Relaxed crystal structures

SiO2 (I-42d), relaxed in r2SCAN:
{"group": "I-42d", "cell": {"a": 4.843, "c": 26.013}, "sites": [["Si", "4a", 0, 0, 0], ["Si", "8c", 0, 0, 0.0895], ["O", "8d", 0.1093, 0.25, 0.125], ["O", "16e", 0.2167, -0.1096, 0.0447]]}

SiO2 (C2/m), relaxed in r2SCAN:
{"group": "C2/m", "cell": {"a": 12.991, "b": 2.669, "c": 8.812, "beta": 90.95}, "sites": [["Si", "2a", 0, 0, 0], ["Si", "4i", 0.4877, 0, 0.2645], ["Si", "4i", 0.8406, 0, 0.5147], ["O", "4i", 0.5654, 0, 0.0944], ["O", "4i", 0.9244, 0, 0.1686], ["O", "4i", 0.0581, 0, 0.3495], ["O", "4i", 0.3971, 0, 0.4113], ["O", "4i", 0.2765, 0, 0.6037]]}

SiO2 (C2/m), relaxed in r2SCAN:
{"group": "C2/m", "cell": {"a": 12.981, "b": 2.671, "c": 21.635, "beta": 109.73}, "sites": [["Si", "4i", 0.2767, 0, 0.0567], ["Si", "4i", 0.8299, 0, 0.1702], ["Si", "4i", 0.3839, 0, 0.2836], ["Si", "4i", 0.9329, 0, 0.3981], ["Si", "4i", 0.3441, 0, 0.5064], ["O", "4i", 0.688, 0, 0.0163], ["O", "4i", 0.8653, 0, 0.0972], ["O", "4i", 0.2413, 0, 0.1298], ["O", "4i", 0.4189, 0, 0.2106], ["O", "4i", 0.7946, 0, 0.2432], ["O", "4i", 0.9708, 0, 0.3243], ["O", "4i", 0.3474, 0, 0.3567], ["O", "4i", 0.5232, 0, 0.4347], ["O", "4i", 0.8767, 0, 0.4618], ["O", "4i", 0.8005, 0, 0.5449]]}
